Relaxed structures from a DFT study of the aqueous cleavage of the B-O bond of B(OH)2-OSi(OH)3 (a cluster model of borosilicate glass) by NH2OH (by its O); 3 further explicit waters

They can include metastable forms and fragments. Learned potentials proposed many of the starting structures.

The reactants' complex (1 B, 14 H, 1 N, 10 O and 1 Si atoms, singlet), relaxed in B3LYP-D4 in a continuum of water:
27
pbc="F F F"
O -0.171 2.633 0.11
Si -0.48 1.636 1.355
O 0.849 1.165 2.176
O -1.434 2.486 2.377
O -1.196 0.277 0.774
B -2.395 -0.088 0.206
O -2.472 -1.127 -0.669
O -3.528 0.611 0.555
O 1.291 0.209 -2.098
N 0.41 1.328 -2.193
O 2.393 -0.131 0.379
O -0.12 -2.138 -1.445
O 1.45 -2.667 0.822
H 0.075 2.182 -0.762
H 1.517 0.684 1.623
H -1.594 2.136 3.266
H -1.587 -1.517 -0.916
H -4.322 0.285 0.105
H 1.693 0.235 -1.194
H 0.785 1.919 -2.941
H -0.475 0.95 -2.546
H 3.359 -0.068 0.429
H 2.171 -1.08 0.545
H 0.391 -2.405 -0.65
H 0.36 -1.348 -1.779
H 0.985 -2.731 1.672
H 2.043 -3.435 0.798

The products' complex (1 B, 14 H, 1 N, 10 O and 1 Si atoms, singlet), relaxed in B3LYP-D4 in a continuum of water:
27
pbc="F F F"
O 1.345 3.473 -1.068
Si 0.912 2.187 -0.151
O 1.405 2.606 1.343
O 1.67 0.848 -0.724
O -0.709 1.953 -0.214
B -0.549 -1.583 0.698
O 0.841 -1.416 0.295
O -0.787 -1.012 2.009
O -1.385 -0.696 -0.267
N -1.474 -1.237 -1.552
O -0.952 -2.963 0.522
O 0.63 0.92 3.267
O 0.572 -0.156 -3.061
H 1.137 3.454 -2.014
H -1.803 -3.149 0.943
H 1.421 -0.025 -0.292
H 1.442 -1.977 0.807
H 1.095 0.245 -2.328
H -1.689 -1.152 2.329
H -1.463 -2.269 -1.481
H 1.121 2.011 2.092
H -1.019 1.017 -0.255
H -0.678 -0.899 -2.167
H 0.028 1.339 3.9
H 0.088 0.218 2.819
H 1.169 -0.793 -3.482
H -2.369 -0.945 -1.968

An intermediate (1 B, 14 H, 1 N, 10 O and 1 Si atoms, singlet), relaxed in B3LYP-D4 in a continuum of water:
27
pbc="F F F"
O 1.58 -2.58 0.151
Si 0.2 -1.731 -0.034
O -0.533 -1.442 1.43
O -0.76 -2.651 -0.976
O 0.412 -0.27 -0.667
B 0.937 1.039 -0.36
O 2.337 1.129 -0.739
O 0.046 2.013 -0.987
O 0.955 1.292 1.163
N -0.32 1.282 1.728
O 3.71 -0.939 0.373
O -2.582 1.298 -1.093
O -3.064 -1.363 -1.505
H 2.407 -2.042 0.287
H -0.712 -2.177 2.035
H -1.643 -2.243 -1.188
H 2.7 2.016 -0.605
H 0.325 2.928 -0.845
H -1.636 1.592 -1.093
H -0.982 1.835 1.157
H -0.658 0.293 1.807
H 3.923 -0.715 1.292
H -0.266 1.702 2.665
H -3.019 1.845 -1.763
H -2.885 -0.398 -1.358
H -3.761 -1.589 -0.871
H 3.289 -0.122 -0.002

An intermediate (1 B, 14 H, 1 N, 10 O and 1 Si atoms, singlet), relaxed in B3LYP-D4 in a continuum of water:
27
pbc="F F F"
O -2.65 1.628 1.381
Si -1.076 1.249 1.171
O -0.231 2.44 0.469
O -0.578 0.848 2.66
O -0.909 -0.103 0.186
B -1.166 -0.137 -1.433
O -1.595 -1.455 -1.753
O -2.117 0.886 -1.701
O 0.133 0.132 -2.059
N 0.636 1.457 -1.864
O 1.991 -1.788 -1.406
O 1.767 -0.512 2.967
O 0.59 -1.973 0.916
H -3.119 2.027 0.633
H 0.148 2.167 -0.439
H 0.302 0.419 2.795
H -0.915 -2.122 -1.58
H -3.017 0.603 -1.486
H 1.351 -1.114 -1.741
H 1.655 1.356 -1.897
H 0.38 1.986 -2.704
H 1.914 -2.537 -2.017
H 1.189 -2.027 0.127
H 1.904 -0.906 3.843
H 2.589 -0.034 2.771
H -0.305 -0.902 0.521
H 1.129 -1.586 1.642
